Relaxed structures: MgS0.0625Se0.9375/Zn0.125Cd0.875S on InP(001)

Each layer is strained to the substrate's lattice, and an alloy is one quasirandom cell.

A superlattice of the two layers (Cd20Mg24S26Se22Zn4), relaxed in r2SCAN:
96
Lattice="8.3226 0 0 0 8.3226 0 0 0 34.8906" pbc="T T T"
Mg 4.188 4.135 0.677
Mg 8.301 4.137 0.731
Mg 0.036 0.025 0.81
Mg 4.129 0.021 0.783
S 2.09 0.02 2.187
Se 6.235 0.005 2.242
Se 2.098 4.132 2.168
Se 6.229 4.155 2.222
Mg 2.087 2.019 3.64
Mg 2.086 6.295 3.597
Mg 6.238 2.084 3.72
Mg 6.238 6.238 3.708
Se 0.023 2.073 5.174
Se 4.14 2.073 5.182
Se 0.031 6.247 5.155
Se 4.132 6.248 5.163
Mg 0.011 4.165 6.664
Mg 4.151 4.165 6.667
Mg 0.005 8.317 6.676
Mg 4.158 8.317 6.679
Se 2.082 -0.001 8.181
Se 2.081 4.161 8.176
Se 6.242 4.161 8.17
Se 6.242 8.321 8.175
Mg 2.085 2.083 9.676
Mg 6.237 2.076 9.687
Mg 2.085 6.239 9.672
Mg 6.237 6.245 9.683
Se 0.009 2.071 11.177
Se 4.151 2.077 11.196
Se 4.152 6.244 11.187
Se 0.008 6.25 11.167
Mg 0.006 4.166 12.652
Mg 4.153 4.165 12.692
Mg 0.065 8.317 12.687
Mg 4.093 8.317 12.704
S 2.07 8.308 14.129
Se 6.248 8.313 14.106
Se 2.056 4.176 14.186
Se 6.263 4.17 14.163
Mg 2.047 1.994 15.563
Mg 6.272 2.053 15.612
Mg 2.044 6.329 15.62
Mg 6.269 6.268 15.644
Se 4.149 2.067 17.003
Se 0.008 1.948 17.124
Se 4.16 6.253 17.068
Se 8.311 6.375 17.187
Cd 4.185 4.13 18.634
Cd 8.303 4.135 18.614
Cd 4.191 0.029 18.663
Zn 8.296 0.034 18.686
S 1.964 0.01 19.955
S 2.08 4.157 20.045
S 6.358 0.12 20.058
S 6.248 4.033 20.133
Zn 6.27 2.062 21.445
Cd 2.062 6.268 21.443
Cd 6.262 6.255 21.425
Cd 2.068 2.06 21.466
S 4.29 2.067 22.771
S 8.203 2.081 22.808
S 4.165 6.244 22.871
S 8.319 6.238 22.908
Cd 4.181 0.023 24.303
Cd 8.302 0.026 24.312
Cd 4.184 4.13 24.31
Cd 8.305 4.132 24.323
S 2.081 0.007 25.752
S 2.076 4.158 25.785
S 6.249 4.162 25.82
S 6.24 8.321 25.787
Cd 2.051 2.066 27.25
Cd 6.269 2.063 27.258
Cd 2.048 6.263 27.264
Cd 6.264 6.26 27.269
S 4.16 2.086 28.663
S 4.164 6.241 28.702
S 8.321 1.968 28.764
S 8.306 6.365 28.802
Cd 4.19 0.023 30.137
Zn 8.297 0.029 30.12
Cd 4.2 4.143 30.141
Cd 8.29 4.148 30.119
S 1.958 0.008 31.404
S 6.365 0.124 31.511
S 2.078 4.163 31.525
S 6.252 4.047 31.651
Cd 2.06 2.049 32.925
Zn 6.274 2.044 32.93
Cd 2.055 6.284 32.907
Cd 6.271 6.292 32.913
S 4.277 2.035 34.239
S 8.214 2.056 34.3
S 4.157 6.277 34.347
S 0.008 6.266 34.41
